Relaxed surfaces of MnCo8 (I4/mmm)

Miller indices refer to the conventional cell with roughly a = 7.5 Å, c = 3.5 Å. A slab's termination, or an adsorbate's site, needn't be the most stable one. Unless it was free, the lattice is the bulk crystal's, which may come from another functional.

A (001) slab (48 Co and 6 Mn atoms, net moment 111.5 μB), relaxed in r2SCAN:
54
Lattice="7.5163 0 0 0 7.5163 0 0 0 23.1592" pbc="T T F"
Mn 0 0 6.985
Co 2.539 0 7.207
Co 4.977 0 7.207
Co 0 2.539 7.207
Co 2.496 2.496 7.192
Co 5.02 2.496 7.192
Co 0 4.977 7.207
Co 2.496 5.02 7.192
Co 5.02 5.02 7.192
Co 3.758 1.221 8.917
Co 1.283 1.283 8.899
Co 6.234 1.283 8.899
Co 1.221 3.758 8.917
Co 6.295 3.758 8.917
Co 1.283 6.234 8.899
Co 6.234 6.234 8.899
Co 3.758 6.295 8.917
Mn 3.758 3.758 8.969
Mn 0 0 10.709
Co 2.56 0 10.691
Co 4.957 0 10.691
Co 2.449 2.449 10.691
Co 5.067 2.449 10.691
Co 0 2.56 10.691
Co 0 4.957 10.691
Co 2.449 5.067 10.691
Co 5.067 5.067 10.691
Co 3.758 1.199 12.468
Co 1.309 1.309 12.469
Co 6.207 1.309 12.469
Co 1.199 3.758 12.468
Mn 3.758 3.758 12.451
Co 6.318 3.758 12.468
Co 1.309 6.207 12.469
Co 6.207 6.207 12.469
Co 3.758 6.318 12.468
Mn 0 0 14.19
Co 2.537 0 14.243
Co 4.979 0 14.243
Co 0 2.537 14.243
Co 0 4.979 14.243
Co 2.475 2.475 14.261
Co 5.041 2.475 14.261
Co 2.475 5.041 14.261
Co 5.041 5.041 14.261
Co 3.758 1.219 15.952
Co 1.262 1.262 15.967
Co 6.255 1.262 15.967
Co 1.219 3.758 15.952
Co 6.297 3.758 15.952
Co 1.262 6.255 15.967
Co 3.758 6.297 15.952
Co 6.255 6.255 15.967
Mn 3.758 3.758 16.174

A (321) slab (48 Co and 6 Mn atoms, net moment 111.5 μB), relaxed in r2SCAN:
54
Lattice="5.6037 0 0 -2.8139 9.9584 0 0 0 24.5769" pbc="T T F"
Co 2.835 0.413 7.419
Co -0.105 4.108 7.395
Co 2.761 7.126 7.36
Mn 0.452 1.413 7.615
Co 3.279 4.805 7.858
Co 0.601 8.103 7.871
Co 3.873 2.419 8.393
Co 1.168 5.775 8.432
Co -1.656 8.979 8.431
Co 1.685 3.297 8.923
Co -1.089 6.629 8.857
Co 1.699 9.945 8.99
Co 2.249 0.962 9.589
Co 2.247 7.628 9.57
Mn -0.56 4.284 9.692
Co 0.006 1.843 10.221
Co 2.716 5.157 10.195
Co 0.047 8.556 10.155
Co 3.307 2.806 10.8
Co 0.644 6.206 10.838
Co -2.235 9.517 10.759
Co 3.886 0.473 11.327
Mn -1.683 7.082 11.349
Co 1.155 3.775 11.436
Co 1.712 1.444 11.947
Co 1.62 8.061 11.994
Co -1.124 4.711 12.092
Co -0.565 2.399 12.485
Co 2.204 5.666 12.63
Co -0.518 9.007 12.583
Co 2.76 3.335 13.141
Mn -0.005 0.028 13.228
Co 0.029 6.636 13.25
Co 3.271 0.904 13.739
Co 0.608 4.304 13.777
Co 3.337 7.552 13.818
Co 1.199 1.953 14.382
Co 3.91 5.267 14.356
Co 1.055 8.512 14.422
Mn 4.475 2.826 14.885
Co 1.666 6.147 14.988
Co -1.146 9.441 15.007
Co -0.598 7.123 15.587
Co 5.005 0.48 15.72
Co 2.23 3.812 15.654
Co 2.747 1.335 16.145
Co 2.757 8.089 16.146
Co 0.042 4.691 16.184
Co 0.636 2.305 16.718
Co 0.5 8.965 16.706
Mn 3.463 5.696 16.961
Co 4.02 3.002 17.182
Co 1.081 6.696 17.158
Co -1.66 9.942 17.217

A (111) slab (56 Co and 7 Mn atoms, net moment 130.6 μB), relaxed in r2SCAN:
63
Lattice="8.3132 0 0 -1.5174 8.1736 0 0 0 24.0837" pbc="T T F"
Co 0.056 4.638 7.301
Co 2.246 7.272 7.301
Co 6.482 1.522 7.392
Mn 4.345 3.299 7.441
Co 2.088 0.786 7.765
Co 6.405 5.977 7.765
Co 0.242 2.398 8.085
Co 2.343 4.964 8.087
Co 4.483 7.498 8.085
Co 4.312 1.053 8.607
Co 6.547 3.741 8.607
Co 0.407 6.574 8.559
Mn 8.271 0.035 8.894
Co 2.414 2.747 9.065
Co 4.536 5.299 9.065
Co 6.456 1.544 9.635
Co 0.341 4.356 9.599
Co 2.575 7.043 9.599
Co 2.287 0.485 10.067
Co 6.736 5.837 10.067
Co 4.645 3.05 10.175
Co 0.482 2.108 10.525
Co 4.811 7.315 10.525
Mn 2.64 4.717 10.597
Co 0.671 6.354 10.99
Co 4.471 0.792 11.069
Co 6.834 3.633 11.069
Co -1.149 7.867 11.481
Co 2.689 2.375 11.593
Co 4.952 5.097 11.593
Mn 6.796 1.262 12.042
Co 0.725 3.959 12.042
Co 3.036 6.738 12.042
Co 2.59 0.149 12.491
Co 7.122 5.6 12.491
Co 4.91 2.83 12.603
Co 0.807 1.732 13.014
Co 5.241 7.064 13.014
Co 3.09 4.343 13.094
Mn 1.121 5.98 13.486
Co 4.796 0.415 13.559
Co 7.263 3.382 13.559
Co -0.884 7.647 13.909
Co 2.992 2.038 14.016
Co 5.338 4.86 14.016
Co 7.136 0.979 14.449
Co 1.186 3.654 14.485
Co 3.42 6.34 14.485
Co -0.775 5.398 15.019
Co 1.347 7.95 15.019
Mn 5.321 2.488 15.189
Co 0.966 1.47 15.477
Co 3.355 4.123 15.524
Co 5.527 6.956 15.477
Co 5.037 0.126 15.998
Co 7.592 3.199 15.998
Co 1.419 5.733 15.996
Co 3.19 1.738 16.318
Co 5.67 4.72 16.318
Mn -0.584 7.397 16.643
Co 7.109 1.001 16.692
Co 1.515 3.425 16.783
Co 3.705 6.058 16.783

A (101) slab (64 Co and 8 Mn atoms, net moment 147.4 μB), relaxed in r2SCAN:
72
Lattice="7.5163 0 0 0 8.3132 0 0 0 27.1249" pbc="T T F"
Mn 0 0.055 7.004
Co 2.556 0.017 7.327
Co 4.96 0.017 7.327
Co 1.286 1.864 8.286
Co 3.758 1.861 8.311
Co 6.23 1.864 8.286
Co 2.508 6.028 8.278
Co 5.009 6.028 8.278
Co 0 6.066 8.263
Co 2.466 3.742 9.223
Co 5.051 3.742 9.223
Co 0 3.827 9.181
Co 1.279 7.893 9.282
Co 3.758 7.937 9.326
Co 6.238 7.893 9.282
Co 1.202 5.66 10.343
Co 6.314 5.66 10.343
Mn 0 1.521 10.372
Co 2.558 1.525 10.373
Co 4.958 1.525 10.373
Mn 3.758 5.632 10.397
Co 3.758 3.351 11.434
Co 1.307 3.465 11.368
Co 6.21 3.465 11.368
Co 2.446 7.604 11.417
Co 5.07 7.604 11.417
Co 0 7.514 11.454
Co 1.298 1.105 12.517
Co 6.219 1.105 12.517
Co 3.758 1.181 12.477
Co 0 5.347 12.461
Co 2.455 5.258 12.519
Co 5.061 5.258 12.519
Mn 0 3.047 13.54
Co 2.559 3.036 13.552
Co 4.957 3.036 13.552
Co 1.199 7.191 13.573
Mn 3.758 7.179 13.585
Co 6.317 7.191 13.573
Co 0 0.732 14.647
Co 2.461 0.808 14.608
Co 5.056 0.808 14.608
Co 1.303 4.968 14.605
Co 6.213 4.968 14.605
Co 3.758 4.879 14.664
Co 1.312 2.622 15.708
Co 6.204 2.622 15.708
Co 3.758 2.712 15.671
Co 0 6.875 15.69
Co 2.452 6.762 15.757
Co 5.065 6.762 15.757
Mn 0 4.594 16.728
Co 1.2 0.388 16.752
Mn 3.758 0.392 16.753
Co 6.316 0.388 16.752
Co 2.556 4.566 16.781
Co 4.961 4.566 16.781
Co 0 2.289 17.799
Co 2.479 2.334 17.843
Co 5.037 2.334 17.843
Co 3.758 6.399 17.944
Co 1.292 6.485 17.902
Co 6.224 6.485 17.902
Co 2.472 0.049 18.839
Co 5.044 0.049 18.839
Co 0 0.052 18.814
Co 1.25 4.199 18.847
Co 6.266 4.199 18.847
Co 3.758 4.16 18.862
Co 1.202 1.896 19.798
Co 6.314 1.896 19.798
Mn 3.758 1.858 20.121

A (510) slab (56 Co and 7 Mn atoms, net moment 130.6 μB), relaxed in r2SCAN with the first 26 atoms held:
63
Lattice="3.5517 0 0 1.7758 19.1629 0 0 0 25.0541" pbc="T T F"
Mn 0 0 10.544
Co 3.552 12.811 10.597
Co 3.552 2.506 11.045
Co 1.776 8.898 10.999
Co 3.552 15.242 10.986
Co 3.552 4.864 11.517
Co 1.776 11.291 11.576
Co 3.552 17.635 11.562
Mn 3.552 7.37 12.018
Co 1.776 13.722 11.964
Co 1.776 1.018 12.071
Co 1.776 3.449 12.46
Co 3.552 9.877 12.519
Co 1.776 16.268 12.473
Co 1.776 5.843 13.036
Co 3.552 12.234 12.991
Co 1.776 18.662 13.05
Co 3.552 1.93 13.438
Co 1.776 8.389 13.546
Mn 3.552 14.741 13.492
Co 3.552 4.476 13.947
Co 1.776 10.82 13.934
Co 3.552 17.247 13.993
Co 1.776 0.442 14.465
Co 3.552 6.869 14.524
Co 1.776 13.213 14.51
Co 1.776 14.98 7.297
Co 1.776 17.32 7.844
Co 3.552 0.595 8.203
Co 3.552 13.443 8.154
Co 1.776 6.743 8.302
Co 1.776 9.111 8.634
Co 3.552 15.802 8.583
Co 3.552 2.99 8.766
Mn 1.776 11.737 8.999
Co 3.552 18.217 9.028
Co 3.552 5.387 9.167
Co 1.776 1.564 9.486
Co 3.552 7.869 9.497
Co 1.776 14.289 9.565
Co 1.776 3.954 10.052
Co 3.552 10.271 10.071
Co 1.776 16.649 10.085
Co 1.776 6.335 10.553
Mn 1.776 2.927 14.961
Co 3.552 9.306 14.955
Co 1.776 15.793 14.972
Co 3.552 11.816 15.422
Co 1.776 18.186 15.403
Co 1.776 5.441 15.474
Co 1.776 7.789 15.925
Co 3.552 14.201 16.005
Co 3.552 1.386 16.055
Co 3.552 16.725 16.395
Co 3.552 3.931 16.498
Mn 1.776 10.338 16.495
Co 1.776 0.045 16.817
Co 3.552 6.341 16.858
Co 1.776 12.958 16.88
Co 1.776 15.324 17.201
Co 1.776 2.444 17.319
Co 1.776 4.835 17.719
Mn 1.776 17.809 17.985
